Relaxed structures: monolayer ZrNCl on Hf(0001)

The learned potential PET-MAD placed the sheet on the contact. DFT then relaxed the sheet and the contact's outer planes.

The sheet on a slab of the contact (Cl14Hf36N14Zr14), relaxed in r2SCAN+rVV10:
78
Lattice="-1.8018 9.3626 0 -7.2073 -6.2417 0 0 0 30.4962" pbc="T T F"
Hf -6.607 -4.508 7.098
Hf -4.204 -2.427 7.098
Hf -7.207 -1.387 7.098
Hf -1.802 -0.347 7.098
Hf -4.805 0.694 7.098
Hf -7.808 1.734 7.098
Hf -2.402 2.774 7.098
Hf -5.405 3.814 7.098
Hf -3.003 5.895 7.098
Hf -4.805 -4.161 9.46
Hf -2.402 -2.081 9.46
Hf -5.405 -1.04 9.46
Hf 0 0 9.46
Hf -3.003 1.04 9.46
Hf -6.006 2.081 9.46
Hf -0.601 3.121 9.46
Hf -3.604 4.161 9.46
Hf -1.201 6.242 9.46
Hf -6.607 -4.508 12.092
Hf -4.204 -2.427 12.092
Hf -7.207 -1.387 12.092
Hf -1.802 -0.347 12.092
Hf -4.805 0.694 12.092
Hf -7.808 1.734 12.092
Hf -2.402 2.774 12.092
Hf -5.405 3.814 12.092
Hf -3.003 5.895 12.092
Hf -2.405 -2.045 14.44
Hf -8.973 3.106 14.442
Hf -1.233 6.221 14.441
Hf -4.783 -4.081 14.476
Hf -7.753 -3.183 14.474
Hf -5.493 -1.058 14.476
Hf -2.975 0.992 14.484
Hf -6.06 2.087 14.478
Hf -3.576 4.21 14.48
Cl -4.215 2.433 16.555
Cl -2.427 -0.681 17.016
Cl -7.824 2.44 17.025
Cl -2.424 5.556 17.019
Cl -6.007 -0.677 17.151
Cl -0.637 2.456 17.155
Cl -6.034 5.538 17.155
Zr -6.005 -4.841 19.092
Zr -7.839 -1.743 19.093
Zr -4.24 -1.704 19.092
Zr -6.051 1.378 19.118
Zr -2.394 1.389 19.118
Zr -4.232 4.551 19.118
Zr -2.423 7.641 19.104
N -7.847 0.341 19.438
N -4.218 0.399 19.408
N -0.598 0.352 19.438
N -5.996 3.453 19.409
N -2.463 3.466 19.409
N -4.233 6.625 19.437
N -6.028 -2.762 19.459
N -6.01 -4.851 21.209
N -7.846 -1.732 21.209
N -4.228 -1.702 21.209
N -6.029 1.395 21.216
N -2.42 1.399 21.215
N -4.228 4.524 21.216
N -2.424 7.64 21.221
Zr -6.028 -2.762 21.642
Zr -7.838 0.346 21.65
Zr -4.224 0.361 21.646
Zr -0.607 0.357 21.65
Zr -6.026 3.477 21.646
Zr -2.427 3.48 21.647
Zr -4.233 6.615 21.65
Cl -6.036 -0.684 23.452
Cl -2.425 -0.677 23.458
Cl -7.825 2.438 23.457
Cl -4.226 2.44 23.458
Cl -0.616 2.434 23.452
Cl -6.027 5.569 23.452
Cl -2.428 5.558 23.458

The sheet on a slab of the contact (Cl14Hf45N14Zr14), relaxed in r2SCAN+rVV10:
87
Lattice="-1.8018 9.3626 0 -7.2073 -6.2417 0 0 0 33.0243" pbc="T T F"
Hf -4.805 -4.161 7.118
Hf -2.402 -2.081 7.118
Hf -5.405 -1.04 7.118
Hf 0 0 7.118
Hf -3.003 1.04 7.118
Hf -6.006 2.081 7.118
Hf -0.601 3.121 7.118
Hf -3.604 4.161 7.118
Hf -1.201 6.242 7.118
Hf -6.607 -4.508 9.486
Hf -4.204 -2.427 9.486
Hf -7.207 -1.387 9.486
Hf -1.802 -0.347 9.486
Hf -4.805 0.694 9.486
Hf -7.808 1.734 9.486
Hf -2.402 2.774 9.486
Hf -5.405 3.814 9.486
Hf -3.003 5.895 9.486
Hf -4.805 -4.161 12.061
Hf -2.402 -2.081 12.061
Hf -5.405 -1.04 12.061
Hf 0 0 12.061
Hf -3.003 1.04 12.061
Hf -6.006 2.081 12.061
Hf -0.601 3.121 12.061
Hf -3.604 4.161 12.061
Hf -1.201 6.242 12.061
Hf -6.607 -4.508 14.593
Hf -4.204 -2.427 14.593
Hf -7.207 -1.387 14.593
Hf -1.802 -0.347 14.593
Hf -4.805 0.694 14.593
Hf -7.808 1.734 14.593
Hf -2.402 2.774 14.593
Hf -5.405 3.814 14.593
Hf -3.003 5.895 14.593
Hf -7.175 -6.204 17.024
Hf -4.831 -4.182 16.971
Hf -2.449 -2.066 17.021
Hf -5.371 -1.052 16.973
Hf -8.395 -0.048 17.025
Hf -2.98 1.124 17.019
Hf -5.946 2.014 17.019
Hf -0.607 3.154 16.972
Hf -3.694 4.138 17.021
Cl -2.415 7.627 19.128
Cl -6.033 -4.863 19.512
Cl -7.832 -1.732 19.516
Cl -4.219 -1.742 19.521
Cl -6.043 1.401 19.669
Cl -2.435 1.358 19.673
Cl -4.204 4.507 19.668
Zr -6.029 -2.779 21.621
Zr -7.805 0.335 21.634
Zr -4.207 0.345 21.613
Zr -0.631 0.368 21.634
Zr -6.037 3.443 21.613
Zr -2.439 3.478 21.612
Zr -4.247 6.564 21.635
N -2.4 -0.725 21.928
N -7.867 2.414 21.927
N -0.629 2.445 21.949
N -6.046 5.527 21.95
N -2.416 5.579 21.927
N -6.008 -0.705 21.95
N -4.228 2.422 21.979
N -6.03 -2.779 23.737
N -7.826 0.342 23.732
N -4.212 0.332 23.728
N -0.626 0.346 23.732
N -6.046 3.454 23.728
N -2.426 3.481 23.727
N -4.23 6.579 23.733
Zr -6.016 -0.7 24.166
Zr -2.424 -0.702 24.163
Zr -7.835 2.423 24.163
Zr -4.228 2.422 24.161
Zr -0.63 2.435 24.166
Zr -6.037 5.532 24.166
Zr -2.424 5.546 24.163
Cl -6.034 -4.862 25.974
Cl -7.831 -1.734 25.974
Cl -4.224 -1.742 25.974
Cl -6.024 1.377 25.97
Cl -2.424 1.389 25.969
Cl -4.235 4.5 25.97
Cl -2.426 7.624 25.974
